Relaxed surfaces of NiS2 (Pnnm)

Miller indices refer to the conventional cell with roughly a = 4.6 Å, b = 5.6 Å, c = 3.6 Å. A slab's termination, or an adsorbate's site, needn't be the most stable one. Unless it was free, the lattice is the bulk crystal's, which may come from another functional.

A (101) slab (16 Ni and 32 S atoms), relaxed in r2SCAN+rVV10:
48
Lattice="8.1208 0 0 0.2163 8.1115 0 0 0 23.4162" pbc="T T F"
S 3.639 0.475 6.992
S 4.633 3.613 6.996
S 7.807 4.531 6.992
S 0.68 7.669 6.996
Ni 2.689 2.501 7.656
Ni 6.644 2.622 7.655
Ni 6.857 6.556 7.656
Ni 2.691 6.677 7.655
S 5.489 0.517 7.933
S 0.554 1.425 7.926
S 1.537 4.573 7.933
S 4.723 5.48 7.926
S 3.12 2.136 9.836
S 6.303 3.044 9.839
S 7.288 6.192 9.836
S 2.351 7.1 9.839
Ni 1.062 1.05 10.288
Ni 5.144 1.023 10.287
Ni 1.191 5.079 10.287
Ni 5.23 5.106 10.288
S 8.118 3.095 10.811
S 3.206 3.97 10.802
S 4.166 7.151 10.811
S 7.374 8.026 10.802
S 1.584 0.679 12.615
S 4.793 1.554 12.605
S 5.753 4.734 12.615
S 0.84 5.61 12.605
Ni 3.728 3.599 13.128
Ni 7.767 3.626 13.129
Ni 3.815 7.681 13.129
Ni 7.897 7.655 13.128
S 6.608 1.605 13.577
S 1.67 2.513 13.58
S 2.656 5.661 13.577
S 5.839 6.568 13.58
S 3.253 0.076 15.483
S 4.236 3.224 15.49
S 7.422 4.132 15.483
S 0.283 7.28 15.49
Ni 6.267 2.027 15.761
Ni 2.101 2.148 15.76
Ni 2.315 6.083 15.761
Ni 6.27 6.204 15.76
S 5.104 0.118 16.424
S 0.157 1.036 16.42
S 1.152 4.173 16.424
S 4.326 5.092 16.42

A (120) slab (20 Ni and 40 S atoms), relaxed in r2SCAN+rVV10:
60
Lattice="3.5399 0 0 0 21.6467 0 0 0 26.0523" pbc="T T F"
S 0 2.372 7.646
S 0 5.161 7.823
S 0 15.801 8.022
Ni 1.77 3.732 8.104
S 1.77 7.847 8.075
S 1.77 18.637 8.136
S 1.77 9.824 8.269
S 1.77 20.706 8.343
Ni 0 0.395 8.414
S 0 12.966 8.439
Ni 1.77 14.437 8.48
Ni 0 6.894 9.329
Ni 0 17.698 9.462
S 0 12.01 10.291
S 0 0.977 10.445
S 1.77 3.866 10.382
Ni 1.77 10.37 10.516
S 1.77 5.946 10.608
S 1.77 14.759 10.692
Ni 1.77 21.128 10.744
S 0 8.759 10.754
S 1.77 16.821 10.822
S 0 19.548 10.963
Ni 0 2.934 11.694
Ni 0 13.82 11.935
S 0 7.969 12.662
Ni 1.77 6.38 12.913
S 1.77 10.786 12.861
S 0 18.819 12.889
S 1.77 2.034 13.019
S 1.77 21.59 13.033
Ni 1.77 17.243 13.139
S 0 4.804 13.164
S 1.77 12.837 13.191
S 0 15.655 13.391
Ni 0 9.804 14.117
Ni 0 20.69 14.358
S 0 4.075 15.089
S 1.77 6.803 15.23
Ni 1.77 2.496 15.308
S 0 14.865 15.298
S 1.77 8.865 15.361
S 1.77 17.678 15.444
Ni 1.77 13.254 15.536
S 0 1 15.607
S 1.77 19.758 15.67
S 0 11.614 15.761
Ni 0 5.926 16.591
Ni 0 16.73 16.724
Ni 0 1.582 17.638
Ni 1.77 9.187 17.573
S 0 10.657 17.613
S 1.77 2.917 17.709
S 1.77 13.799 17.783
S 1.77 4.987 17.916
Ni 1.77 19.891 17.948
S 0 7.822 18.03
S 1.77 15.777 17.977
S 0 18.463 18.229
S 0 21.251 18.406

A (010) slab (8 Ni and 16 S atoms), relaxed in r2SCAN+rVV10:
24
Lattice="3.5399 0 0 0 9.2292 0 0 0 23.7098" pbc="T T F"
S 0 0.937 6.98
S 0 5.552 6.98
Ni 1.77 2.288 7.735
Ni 1.77 6.903 7.735
S 0 3.823 8.126
S 0 8.437 8.126
S 1.77 1.452 9.822
S 1.77 6.067 9.822
Ni 0 4.588 10.426
Ni 0 9.203 10.426
S 1.77 3.115 11.057
S 1.77 7.73 11.057
S 0 0.803 12.646
S 0 5.418 12.646
Ni 1.77 2.279 13.279
Ni 1.77 6.894 13.279
S 0 3.747 13.853
S 0 8.362 13.853
S 1.77 1.491 15.555
S 1.77 6.106 15.555
Ni 0 4.557 15.969
Ni 0 9.172 15.969
S 1.77 3.206 16.743
S 1.77 7.821 16.743

A (201) slab (24 Ni and 48 S atoms), relaxed in r2SCAN+rVV10:
72
Lattice="10.1755 0 0 3.8671 9.4065 0 0 0 25.5777" pbc="T T F"
S 2.512 0.955 7.116
S 9.368 5.278 7.315
S 5.816 7.609 7.556
Ni 0.708 0.055 7.733
S 9.66 1.978 7.699
Ni 7.643 8.775 8.105
S 5.382 0.923 8.212
Ni 10.924 3.849 8.163
S 12.34 5.634 8.237
S 9.318 6.952 8.533
S 2.447 2.438 8.604
Ni 4.627 3.015 9.089
S 6.788 3.763 9.116
Ni 11.485 7.663 9.074
S 3.488 8.464 9.285
S 6.843 0.389 9.568
S 3.701 5.169 9.567
Ni 8.471 2.199 9.797
Ni 5.234 6.978 9.838
S 9.959 3.993 10.198
S 6.801 8.729 10.203
S 6.852 5.33 10.47
S 9.96 0.631 10.66
Ni 9.083 6.115 10.803
Ni 2.077 1.407 10.873
S 4.336 2.133 11.157
S 11.333 6.83 11.172
S 11.394 3.492 11.573
S 8.248 8.207 11.563
Ni 5.972 0.565 11.811
Ni 2.807 5.271 11.806
S 7.535 2.353 12.063
S 4.363 7.052 12.091
S 4.424 3.697 12.51
S 11.43 8.379 12.551
Ni 6.661 4.47 12.736
Ni 13.664 9.134 12.839
S 8.896 5.225 13.024
S 1.859 0.5 13.065
S 8.923 1.844 13.512
S 5.787 6.551 13.484
Ni 10.486 3.632 13.764
Ni 7.343 8.333 13.769
S 5.064 0.705 14.002
S 12.077 5.397 14.011
S 1.947 2.064 14.417
S 8.993 6.774 14.402
Ni 4.206 2.79 14.702
Ni 11.243 7.489 14.772
S 6.498 3.566 14.914
S 13.473 8.274 15.105
S 6.499 0.205 15.377
S 3.349 4.875 15.372
Ni 4.916 6.626 15.737
Ni 7.987 1.999 15.777
S 9.616 3.809 16.007
S 6.449 8.434 16.007
S 6.662 5.139 16.289
S 9.67 0.435 16.459
Ni 1.656 1.182 16.486
Ni 8.841 5.941 16.5
S 3.835 1.759 16.97
S 11.007 6.652 17.042
S 7.985 7.97 17.338
Ni 5.534 0.349 17.412
S 11.077 3.274 17.363
Ni 2.507 4.829 17.47
Ni 5.575 4.143 17.842
S 6.798 2.219 17.876
S 4.334 5.995 18.019
S 10.958 8.326 18.26
S 3.771 3.243 18.459
